Relaxed crystal structures

NaBa2LaTi4O12 (I4/mmm), relaxed in r2SCAN:
{"group": "I4/mmm", "cell": {"a": 5.569, "c": 15.723}, "sites": [["Na", "2a", 0, 0, 0], ["Ba", "4e", 0, 0, 0.2474], ["La", "2b", 0, 0, 0.5], ["Ti", "8g", 0, 0.5, 0.1215], ["O", "4c", 0, 0.5, 0], ["O", "4d", 0, 0.5, 0.25], ["O", "16m", 0.2439, 0.2439, 0.3804]]}
